Relaxed structures from a DFT study of Zn on Ge's site at the 30° Shockley partial in Ge (Fd-3m)

They can include metastable forms and reference structures, such as a clean host or a free molecule. Learned potentials proposed many of the starting structures, and made any amorphous part.

The defect in the dipole's cell (Ge575Zn, charge -1, net moment 1 μB), relaxed in r2SCAN:
576
Lattice="21.4749 -19.7064 0.976 20.3655 19.7064 -0.8394 0 0 16.0607" pbc="T T T"
Ge 12.512 9.427 -0.341
Ge 28.773 10.249 -0.276
Ge 17.225 6.147 -0.164
Ge 26.499 6.958 -0.183
Ge 19.523 9.42 -0.152
Ge 26.473 9.408 -0.196
Ge 14.851 10.243 -0.221
Ge 14.869 12.716 -0.202
Ge 17.28 3.687 -0.093
Ge 24.251 3.682 -0.074
Ge 24.192 6.137 -0.132
Ge 19.547 6.96 -0.134
Ge 21.844 10.235 -0.146
Ge 21.849 12.694 -0.119
Ge 17.209 13.531 -0.133
Ge 24.166 13.513 -0.144
Ge 17.263 15.997 -0.058
Ge 24.202 15.971 -0.079
Ge 21.946 2.859 -0.05
Ge 19.609 16.813 -0.03
Ge 19.748 -0.417 0.088
Ge 15.2 0.405 0.074
Ge 22.047 0.403 0.068
Ge 12.935 -0.43 0.154
Ge 12.969 -2.902 0.287
Ge 26.894 -2.868 0.269
Ge 29.316 -6.968 0.422
Ge 10.747 -6.304 0.461
Ge 31.638 -6.108 0.52
Ge 10.74 -3.897 0.459
Ge 31.67 -3.627 0.452
Ge 8.41 -7.025 0.585
Ge 6.139 -2.896 0.701
Ge 33.985 -2.75 0.775
Ge 6.203 -0.41 0.876
Ge 3.947 0.428 0.973
Ge 41.284 -0.421 1.108
Ge 38.994 0.412 1.164
Ge 4.231 2.886 1.201
Zn 34.239 -0.398 1.337
Ge 6.601 3.687 1.28
Ge 6.647 6.154 1.367
Ge 34.572 3.739 1.503
Ge 34.585 6.182 1.547
Ge 8.996 6.941 1.579
Ge 11.344 10.277 1.637
Ge 13.712 6.139 1.744
Ge 29.965 7.002 1.681
Ge 29.945 9.442 1.699
Ge 9.6 -0.654 1.794
Ge 11.435 2.811 1.752
Ge 32.273 2.927 1.752
Ge 13.755 3.672 1.831
Ge 27.673 6.147 1.812
Ge 16.041 6.962 1.826
Ge 16.026 9.428 1.801
Ge 18.355 10.243 1.85
Ge 25.315 10.225 1.821
Ge 25.312 12.676 1.843
Ge 18.461 2.862 1.939
Ge 25.425 2.862 1.934
Ge 20.774 3.68 1.945
Ge 27.721 3.692 1.872
Ge 20.714 6.137 1.883
Ge 23.029 6.954 1.875
Ge 23.002 9.409 1.858
Ge 18.367 12.707 1.876
Ge 20.696 13.521 1.897
Ge 25.559 0.405 2.027
Ge 20.745 15.981 1.969
Ge 23.071 16.806 1.953
Ge 16.288 -0.42 2.135
Ge 23.257 -0.418 2.064
Ge 30.103 -0.375 2.059
Ge 11.749 0.383 2.134
Ge 18.588 0.407 2.093
Ge 18.762 -16.818 2.192
Ge 21.083 -15.987 2.171
Ge 21.139 -13.528 2.248
Ge 21.069 -3.691 2.209
Ge 16.421 -2.877 2.225
Ge 23.382 -2.873 2.214
Ge 16.522 -12.692 2.309
Ge 23.464 -12.709 2.263
Ge 16.525 -10.242 2.334
Ge 23.481 -10.247 2.296
Ge 18.836 -9.421 2.293
Ge 25.808 -9.434 2.342
Ge 18.813 -6.966 2.279
Ge 25.798 -6.97 2.323
Ge 14.172 -6.167 2.347
Ge 21.126 -6.147 2.268
Ge 14.129 -3.712 2.292
Ge 28.091 -3.682 2.32
Ge 28.125 -6.148 2.401
Ge 9.581 -3.011 2.432
Ge 30.405 -2.815 2.377
Ge 32.289 0.563 2.434
Ge 30.492 -10.279 2.508
Ge 11.897 -9.465 2.46
Ge 11.882 -7.025 2.481
Ge 32.838 -6.942 2.56
Ge 7.254 -6.219 2.612
Ge 7.276 -3.78 2.653
Ge 35.18 -6.127 2.76
Ge 35.193 -3.646 2.782
Ge 7.578 0.375 2.8
Ge 37.571 -2.869 2.924
Ge 2.831 -0.427 2.973
Ge 0.547 0.416 3.032
Ge 37.837 -0.406 3.162
Ge 35.575 0.461 3.231
Ge 7.801 2.823 3.269
Ge 35.714 2.903 3.489
Ge 10.176 6.081 3.622
Ge 33.433 7.005 3.571
Ge 10.172 3.584 3.685
Ge 31.114 3.874 3.701
Ge 31.097 6.282 3.703
Ge 12.511 6.942 3.724
Ge 12.513 9.427 3.673
Ge 28.791 10.233 3.737
Ge 26.51 6.963 3.827
Ge 26.479 9.415 3.817
Ge 14.848 10.252 3.792
Ge 14.862 12.729 3.806
Ge 14.951 2.854 3.884
Ge 28.881 2.881 3.879
Ge 17.274 3.679 3.924
Ge 24.258 3.68 3.938
Ge 17.218 6.141 3.851
Ge 24.203 6.137 3.88
Ge 19.542 6.958 3.881
Ge 19.523 9.419 3.86
Ge 21.845 10.236 3.867
Ge 21.856 12.696 3.892
Ge 17.203 13.533 3.884
Ge 24.177 13.513 3.867
Ge 24.223 15.973 3.929
Ge 28.893 0.41 4.025
Ge 21.954 2.861 3.963
Ge 17.248 15.999 3.955
Ge 19.594 16.812 3.989
Ge 19.797 -0.415 4.09
Ge 26.631 -0.418 4.097
Ge 15.075 0.401 4.122
Ge 22.096 0.405 4.069
Ge 22.218 -16.817 4.169
Ge 17.641 -15.965 4.227
Ge 24.558 -15.987 4.193
Ge 17.595 -3.696 4.233
Ge 24.561 -3.697 4.247
Ge 19.897 -2.871 4.205
Ge 12.768 -0.456 4.232
Ge 17.678 -13.514 4.296
Ge 24.62 -13.526 4.274
Ge 19.99 -12.695 4.265
Ge 26.959 -12.714 4.34
Ge 19.996 -10.239 4.297
Ge 22.314 -9.424 4.299
Ge 15.345 -6.974 4.343
Ge 22.293 -6.967 4.286
Ge 17.65 -6.151 4.288
Ge 24.613 -6.155 4.313
Ge 12.971 -2.904 4.308
Ge 26.875 -2.867 4.285
Ge 13.069 -10.27 4.435
Ge 26.986 -10.244 4.364
Ge 15.367 -9.424 4.352
Ge 29.336 -6.944 4.435
Ge 29.325 -9.428 4.486
Ge 10.7 -6.176 4.485
Ge 31.672 -6.079 4.528
Ge 10.683 -3.712 4.49
Ge 31.686 -3.581 4.456
Ge 8.406 -7.025 4.601
Ge 6.183 -2.926 4.706
Ge 34.079 -2.822 4.831
Ge 6.401 -0.459 4.821
Ge 4.1 0.407 4.936
Ge 32.293 0.645 4.971
Ge 34.456 -0.389 5.243
Ge 41.222 -0.422 5.161
Ge 38.931 0.419 5.226
Ge 4.255 2.877 5.203
Ge 6.616 3.68 5.275
Ge 6.658 6.15 5.371
Ge 34.583 3.794 5.496
Ge 32.29 2.996 5.627
Ge 34.589 6.223 5.564
Ge 9.003 6.941 5.588
Ge 29.956 7.013 5.747
Ge 29.943 9.45 5.743
Ge 11.345 10.279 5.651
Ge 11.405 2.792 5.782
Ge 13.701 6.126 5.764
Ge 27.664 6.154 5.835
Ge 16.034 6.954 5.84
Ge 16.024 9.422 5.81
Ge 25.314 10.222 5.836
Ge 13.738 3.653 5.851
Ge 27.71 3.7 5.878
Ge 20.717 6.138 5.895
Ge 23.031 6.953 5.885
Ge 23.002 9.408 5.871
Ge 18.355 10.237 5.862
Ge 18.373 12.701 5.884
Ge 25.307 12.671 5.864
Ge 20.702 13.519 5.907
Ge 30.256 -0.362 5.958
Ge 18.466 2.862 5.95
Ge 25.417 2.865 5.958
Ge 20.777 3.681 5.957
Ge 20.755 15.979 5.974
Ge 23.083 16.808 5.957
Ge 16.326 -0.422 6.1
Ge 23.22 -0.419 6.118
Ge 18.616 0.408 6.075
Ge 25.507 0.409 6.098
Ge 18.754 -16.816 6.219
Ge 21.078 -15.985 6.194
Ge 21.065 -3.691 6.228
Ge 16.426 -2.878 6.232
Ge 23.375 -2.874 6.233
Ge 21.134 -13.525 6.266
Ge 16.531 -12.681 6.319
Ge 23.459 -12.702 6.281
Ge 23.482 -10.241 6.311
Ge 18.837 -9.417 6.31
Ge 18.811 -6.964 6.3
Ge 25.806 -6.96 6.336
Ge 21.123 -6.147 6.287
Ge 14.134 -3.715 6.313
Ge 28.104 -3.662 6.329
Ge 11.576 0.356 6.256
Ge 16.527 -10.234 6.35
Ge 11.897 -9.467 6.447
Ge 25.812 -9.425 6.36
Ge 11.885 -7.03 6.444
Ge 14.178 -6.169 6.355
Ge 28.138 -6.133 6.412
Ge 30.436 -2.801 6.393
Ge 30.495 -10.278 6.521
Ge 32.835 -6.939 6.58
Ge 7.247 -6.226 6.633
Ge 9.548 -3.001 6.582
Ge 7.253 -3.789 6.702
Ge 35.18 -6.145 6.79
Ge 35.213 -3.67 6.868
Ge 2.901 -0.424 6.928
Ge 7.396 0.413 6.923
Ge 37.578 -2.877 6.957
Ge 0.614 0.418 6.999
Ge 37.738 -0.407 7.226
Ge 9.531 -0.648 7.256
Ge 7.766 2.846 7.302
Ge 35.433 0.448 7.354
Ge 35.655 2.914 7.484
Ge 10.168 6.086 7.641
Ge 33.43 7.018 7.593
Ge 10.155 3.592 7.706
Ge 31.16 3.706 7.711
Ge 31.138 6.166 7.713
Ge 12.506 6.942 7.739
Ge 12.513 9.426 7.687
Ge 26.497 6.959 7.847
Ge 26.473 9.41 7.835
Ge 14.853 10.24 7.805
Ge 28.772 10.251 7.755
Ge 14.876 12.712 7.822
Ge 14.966 2.853 7.895
Ge 28.872 2.893 7.886
Ge 17.281 3.686 7.935
Ge 17.226 6.144 7.863
Ge 24.19 6.139 7.899
Ge 19.547 6.96 7.894
Ge 19.524 9.42 7.875
Ge 21.845 10.234 7.882
Ge 21.85 12.694 7.909
Ge 17.217 13.522 7.894
Ge 24.167 13.512 7.884
Ge 24.203 15.97 7.95
Ge 29.066 0.444 7.974
Ge 21.945 2.86 7.981
Ge 24.249 3.684 7.957
Ge 17.275 15.984 7.97
Ge 19.617 16.809 7.999
Ge 19.745 -0.416 8.121
Ge 26.761 -0.411 8.075
Ge 15.201 0.404 8.104
Ge 22.042 0.404 8.102
Ge 22.236 -16.817 8.179
Ge 17.613 -15.983 8.248
Ge 24.574 -15.989 8.197
Ge 19.888 -2.871 8.223
Ge 12.936 -0.43 8.184
Ge 17.661 -13.524 8.314
Ge 24.627 -13.527 8.281
Ge 19.979 -12.704 8.283
Ge 26.967 -12.722 8.349
Ge 19.994 -10.245 8.312
Ge 22.314 -9.425 8.316
Ge 22.299 -6.965 8.3
Ge 17.638 -6.149 8.306
Ge 24.621 -6.149 8.327
Ge 17.585 -3.693 8.251
Ge 24.568 -3.688 8.259
Ge 12.97 -2.902 8.317
Ge 26.891 -2.864 8.298
Ge 26.989 -10.249 8.377
Ge 15.36 -9.428 8.369
Ge 15.333 -6.978 8.362
Ge 13.049 -10.243 8.456
Ge 29.325 -9.431 8.5
Ge 29.329 -6.946 8.452
Ge 10.747 -6.304 8.492
Ge 10.74 -3.897 8.489
Ge 31.666 -3.59 8.489
Ge 8.409 -7.024 8.616
Ge 31.664 -6.087 8.551
Ge 6.141 -2.897 8.73
Ge 34.04 -2.829 8.887
Ge 6.207 -0.411 8.903
Ge 3.952 0.428 8.999
Ge 41.299 -0.424 9.132
Ge 39.014 0.416 9.189
Ge 4.235 2.887 9.231
Ge 6.603 3.688 9.31
Ge 34.264 -0.384 9.374
Ge 6.649 6.155 9.397
Ge 34.568 3.764 9.538
Ge 34.584 6.203 9.578
Ge 8.998 6.941 9.608
Ge 29.96 7.01 9.717
Ge 29.943 9.449 9.734
Ge 11.347 10.272 9.666
Ge 9.6 -0.654 9.823
Ge 11.435 2.81 9.782
Ge 32.262 2.994 9.765
Ge 13.712 6.137 9.773
Ge 27.669 6.152 9.845
Ge 16.029 9.421 9.826
Ge 13.755 3.671 9.861
Ge 27.717 3.697 9.904
Ge 20.714 6.139 9.914
Ge 16.042 6.957 9.853
Ge 23.028 6.955 9.906
Ge 23.002 9.41 9.889
Ge 18.357 10.239 9.879
Ge 25.314 10.226 9.852
Ge 18.371 12.701 9.907
Ge 25.312 12.677 9.874
Ge 20.699 13.518 9.927
Ge 18.46 2.863 9.97
Ge 25.422 2.865 9.966
Ge 20.773 3.682 9.977
Ge 20.749 15.977 10.001
Ge 23.074 16.806 9.982
Ge 23.254 -0.417 10.099
Ge 30.096 -0.392 10.067
Ge 18.586 0.408 10.126
Ge 25.554 0.408 10.063
Ge 18.765 -16.818 10.224
Ge 21.087 -15.987 10.201
Ge 21.068 -3.69 10.24
Ge 23.38 -2.873 10.245
Ge 16.287 -0.419 10.166
Ge 11.749 0.383 10.164
Ge 21.138 -13.528 10.278
Ge 16.525 -12.69 10.34
Ge 23.464 -12.709 10.293
Ge 23.481 -10.247 10.325
Ge 18.835 -9.421 10.323
Ge 18.812 -6.966 10.31
Ge 21.125 -6.147 10.298
Ge 14.128 -3.711 10.323
Ge 28.087 -3.679 10.35
Ge 16.421 -2.876 10.257
Ge 16.524 -10.239 10.365
Ge 25.81 -9.432 10.373
Ge 25.799 -6.968 10.352
Ge 14.172 -6.165 10.379
Ge 28.128 -6.146 10.433
Ge 30.408 -2.822 10.429
Ge 32.251 0.636 10.407
Ge 30.493 -10.278 10.538
Ge 11.896 -9.46 10.495
Ge 11.881 -7.021 10.514
Ge 9.581 -3.011 10.463
Ge 32.842 -6.947 10.596
Ge 7.254 -6.219 10.643
Ge 7.276 -3.779 10.684
Ge 35.193 -6.162 10.797
Ge 7.578 0.374 10.83
Ge 35.234 -3.694 10.879
Ge 37.606 -2.894 10.964
Ge 2.84 -0.428 10.998
Ge 0.56 0.415 11.057
Ge 37.899 -0.434 11.189
Ge 35.639 0.39 11.295
Ge 7.801 2.822 11.299
Ge 35.7 2.876 11.491
Ge 33.434 7.004 11.61
Ge 10.172 3.583 11.715
Ge 31.111 3.874 11.745
Ge 10.176 6.08 11.652
Ge 31.097 6.282 11.735
Ge 12.513 9.422 11.704
Ge 12.511 6.938 11.753
Ge 26.478 9.417 11.849
Ge 14.853 10.235 11.82
Ge 28.79 10.235 11.772
Ge 14.871 12.703 11.843
Ge 14.95 2.855 11.914
Ge 28.878 2.885 11.91
Ge 17.218 6.142 11.882
Ge 24.202 6.138 11.912
Ge 19.541 6.958 11.912
Ge 26.509 6.965 11.861
Ge 19.522 9.419 11.892
Ge 21.844 10.236 11.899
Ge 21.856 12.696 11.925
Ge 17.209 13.519 11.917
Ge 24.176 13.514 11.899
Ge 21.954 2.862 11.995
Ge 17.273 3.681 11.955
Ge 24.258 3.682 11.971
Ge 17.257 15.982 12.006
Ge 24.223 15.974 11.962
Ge 19.599 16.807 12.022
Ge 19.796 -0.414 12.122
Ge 26.65 -0.415 12.122
Ge 22.095 0.407 12.102
Ge 28.921 0.413 12.055
Ge 22.222 -16.818 12.2
Ge 24.561 -15.987 12.222
Ge 19.897 -2.87 12.236
Ge 15.074 0.402 12.153
Ge 17.635 -15.986 12.26
Ge 17.671 -13.528 12.327
Ge 24.621 -13.526 12.303
Ge 19.985 -12.704 12.296
Ge 19.993 -10.245 12.327
Ge 22.312 -9.428 12.329
Ge 22.292 -6.969 12.315
Ge 17.65 -6.15 12.319
Ge 24.613 -6.155 12.343
Ge 17.594 -3.696 12.264
Ge 24.56 -3.696 12.276
Ge 12.97 -2.903 12.34
Ge 26.875 -2.866 12.318
Ge 12.766 -0.455 12.263
Ge 26.96 -12.715 12.369
Ge 26.986 -10.245 12.395
Ge 15.367 -9.424 12.383
Ge 15.345 -6.974 12.373
Ge 13.069 -10.27 12.469
Ge 29.325 -9.431 12.516
Ge 29.335 -6.947 12.467
Ge 10.698 -6.173 12.518
Ge 10.682 -3.71 12.522
Ge 31.692 -3.596 12.501
Ge 8.406 -7.024 12.634
Ge 31.673 -6.091 12.564
Ge 6.183 -2.926 12.737
Ge 34.086 -2.85 12.887
Ge 6.401 -0.459 12.853
Ge 4.099 0.406 12.968
Ge 32.345 0.615 12.978
Ge 41.242 -0.427 13.184
Ge 4.254 2.876 13.234
Ge 34.504 -0.426 13.3
Ge 38.966 0.412 13.257
Ge 6.615 3.678 13.305
Ge 6.656 6.147 13.401
Ge 34.599 3.757 13.532
Ge 34.595 6.197 13.591
Ge 9.001 6.937 13.617
Ge 32.302 2.971 13.654
Ge 11.343 10.27 13.681
Ge 11.404 2.793 13.813
Ge 13.7 6.126 13.795
Ge 29.961 7.005 13.784
Ge 16.024 9.42 13.845
Ge 29.945 9.445 13.775
Ge 13.738 3.654 13.882
Ge 27.715 3.699 13.915
Ge 20.716 6.139 13.926
Ge 27.666 6.153 13.866
Ge 16.033 6.953 13.873
Ge 23.03 6.954 13.917
Ge 23.001 9.408 13.903
Ge 18.355 10.237 13.896
Ge 25.313 10.223 13.868
Ge 18.372 12.7 13.923
Ge 25.306 12.672 13.896
Ge 20.701 13.519 13.94
Ge 30.286 -0.377 13.982
Ge 18.465 2.864 13.982
Ge 25.421 2.864 13.989
Ge 20.776 3.682 13.989
Ge 20.755 15.979 14.01
Ge 23.082 16.808 13.989
Ge 16.325 -0.421 14.131
Ge 23.23 -0.419 14.145
Ge 18.615 0.409 14.106
Ge 25.523 0.408 14.126
Ge 21.079 -15.985 14.223
Ge 18.757 -16.819 14.252
Ge 21.134 -13.526 14.296
Ge 23.459 -12.703 14.311
Ge 23.481 -10.242 14.341
Ge 18.837 -9.42 14.341
Ge 18.811 -6.965 14.33
Ge 21.124 -6.148 14.317
Ge 14.134 -3.715 14.343
Ge 21.066 -3.691 14.258
Ge 16.426 -2.878 14.263
Ge 23.378 -2.874 14.264
Ge 11.574 0.357 14.287
Ge 16.532 -12.689 14.35
Ge 16.527 -10.238 14.38
Ge 25.811 -9.428 14.39
Ge 25.804 -6.962 14.365
Ge 14.178 -6.17 14.386
Ge 28.135 -6.138 14.443
Ge 28.103 -3.666 14.357
Ge 30.437 -2.821 14.434
Ge 11.898 -9.468 14.48
Ge 11.886 -7.03 14.475
Ge 30.492 -10.284 14.553
Ge 32.832 -6.951 14.618
Ge 9.548 -2.999 14.613
Ge 7.246 -6.224 14.665
Ge 7.253 -3.787 14.733
Ge 35.182 -6.169 14.812
Ge 35.2 -3.71 14.926
Ge 37.563 -2.878 14.986
Ge 2.897 -0.423 14.962
Ge 0.609 0.414 15.035
Ge 7.393 0.413 14.956
Ge 37.747 -0.401 15.228
Ge 9.529 -0.647 15.288
Ge 7.764 2.847 15.334
Ge 35.449 0.387 15.452
Ge 35.678 2.866 15.513
Ge 33.438 7.002 15.622
Ge 10.154 3.592 15.737
Ge 10.166 6.086 15.672
Ge 31.149 6.142 15.743
Ge 31.181 3.675 15.758
Ge 12.505 6.943 15.771
Ge 14.965 2.854 15.926
Ge 28.882 2.886 15.917
Ge 29.093 0.439 16.01
Ge 26.78 -0.414 16.102
Ge 22.232 -16.82 16.208
Ge 24.569 -15.993 16.227
Ge 17.61 -15.978 16.277
Ge 17.667 -13.522 16.346
Ge 24.623 -13.533 16.311
Ge 19.983 -12.701 16.313
Ge 19.997 -10.243 16.343
Ge 22.316 -9.424 16.346
Ge 22.3 -6.964 16.33
Ge 17.639 -6.15 16.336
Ge 17.586 -3.694 16.28
Ge 24.571 -3.688 16.289
Ge 19.889 -2.872 16.253
Ge 26.961 -12.729 16.379
Ge 26.981 -10.26 16.407
Ge 15.361 -9.432 16.399
Ge 15.333 -6.98 16.391
Ge 24.622 -6.149 16.358
Ge 13.052 -10.255 16.483
Ge 29.314 -9.446 16.53
